Relaxed structures from a DFT study of gaseous SiCl2(NHMe2); name: dichloro(dimethylamine)silicon

They can include metastable forms and fragments. An ion may have rearranged or come apart. Learned potentials proposed many of the starting structures.

The neutral form of SiCl2(NHMe2) (2 C, 2 Cl, 7 H, 1 N and 1 Si atoms, singlet), relaxed in ωB97X-D3(BJ):
13
pbc="F F F"
Si 0.897 1.62 0.611
Cl -0.921 2.626 1.133
Cl 1.37 0.825 2.545
C -0.941 0.16 -1.073
N -0.13 -0.054 0.144
C 0.79 -1.199 -0.01
H -1.47 -0.763 -1.354
H -1.66 0.966 -0.889
H -0.268 0.459 -1.89
H -0.746 -0.215 0.94
H 0.238 -2.105 -0.305
H 1.526 -0.951 -0.788
H 1.315 -1.37 0.937

The cation of SiCl2(NHMe2) (2 C, 2 Cl, 7 H, 1 N and 1 Si atoms, charge +1, doublet), relaxed in ωB97X-D3(BJ):
13
pbc="F F F"
Si 1.366 0.008 -1.268
Cl 2.945 -0.964 -0.5
Cl 1.481 2.008 -1.165
C -1.368 0.01 -0.67
N -0.052 -0.444 -0.109
C 0.149 0.035 1.3
H -1.494 -0.4 -1.681
H -1.371 1.107 -0.709
H -2.178 -0.342 -0.018
H -0.062 -1.467 -0.082
H 0.148 1.132 1.3
H 1.108 -0.341 1.678
H -0.674 -0.341 1.922

The anion of SiCl2(NHMe2) (2 C, 2 Cl, 7 H, 1 N and 1 Si atoms, charge -1, doublet), relaxed in ωB97X-D3(BJ):
13
pbc="F F F"
Si 1.607 1.532 0.142
Cl -2.551 0.082 1.52
Cl 2.309 0.903 2.096
C -0.598 0.522 -1.197
N 0.101 0.291 0.083
C 0.454 -1.134 0.233
H -1.53 -0.061 -1.212
H -0.849 1.59 -1.276
H 0.063 0.243 -2.032
H -0.635 0.469 0.813
H -0.463 -1.74 0.189
H 1.156 -1.418 -0.566
H 0.936 -1.279 1.207

The neutral form of SiCl(NHMe2) (2 C, 1 Cl, 7 H, 1 N and 1 Si atoms, doublet), relaxed in ωB97X-D3(BJ):
12
pbc="F F F"
Si -1.097 0.826 1.646
Cl -0.264 2.794 1.365
C -0.877 -1.013 -0.55
N -0.227 0.224 -0.081
C 1.235 0.068 0.045
H -0.425 -1.365 -1.48
H -1.94 -0.824 -0.696
H -0.76 -1.778 0.22
H -0.417 0.978 -0.736
H 1.434 -0.691 0.803
H 1.66 1.015 0.372
H 1.678 -0.235 -0.908

The cation of SiCl(NHMe2) (2 C, 1 Cl, 7 H, 1 N and 1 Si atoms, charge +1, singlet), relaxed in ωB97X-D3(BJ):
12
pbc="F F F"
Si -0.847 0.79 1.674
Cl -0.618 2.776 1.346
C -0.907 -0.975 -0.547
N -0.201 0.253 -0.078
C 1.272 0.035 0.057
H -0.488 -1.298 -1.5
H -1.969 -0.761 -0.666
H -0.774 -1.762 0.196
H -0.35 1.004 -0.752
H 1.452 -0.703 0.842
H 1.756 0.979 0.313
H 1.674 -0.34 -0.884

The anion of SiCl(NHMe2) (2 C, 1 Cl, 7 H, 1 N and 1 Si atoms, charge -1, triplet), relaxed in ωB97X-D3(BJ):
12
pbc="F F F"
Si -0.681 -0.348 2.34
Cl -0.363 2.648 -1.192
C -0.962 -0.677 -0.499
N -0.193 0.107 0.485
C 1.253 -0.038 0.242
H -0.721 -0.329 -1.506
H -2.024 -0.526 -0.312
H -0.724 -1.736 -0.377
H -0.4 1.104 0.246
H 1.534 -1.085 0.376
H 1.793 0.571 0.966
H 1.488 0.309 -0.767
